Relaxed crystal structures

GdBiThO2 (I4mm), relaxed in r2SCAN:
{"group": "I4mm", "cell": {"a": 4.033, "c": 12.727}, "sites": [["Gd", "2a", 0, 0, 0.336], ["Th", "2a", 0, 0, 0.6475], ["O", "4b", 0, 0.5, 0.2392], ["Bi", "2a", 0, 0, 0.9882]]}

GdBiThO2 (Cmcm), relaxed in r2SCAN:
{"group": "Cmcm", "cell": {"a": 5.679, "b": 12.788, "c": 5.683}, "sites": [["Gd", "4c", 0, 0.5914, 0.25], ["Th", "4c", 0, 0.9025, 0.25], ["Bi", "4c", 0, 0.2509, 0.25], ["O", "8e", 0.2448, 0, 0]]}

GdBiHfO2 (Cmcm), relaxed in r2SCAN:
{"group": "Cmcm", "cell": {"a": 5.483, "b": 12.169, "c": 5.398}, "sites": [["Gd", "4c", 0, 0.6015, 0.25], ["Hf", "4c", 0, 0.9169, 0.25], ["Bi", "4c", 0, 0.2522, 0.25], ["O", "8e", 0.2317, 0, 0]]}
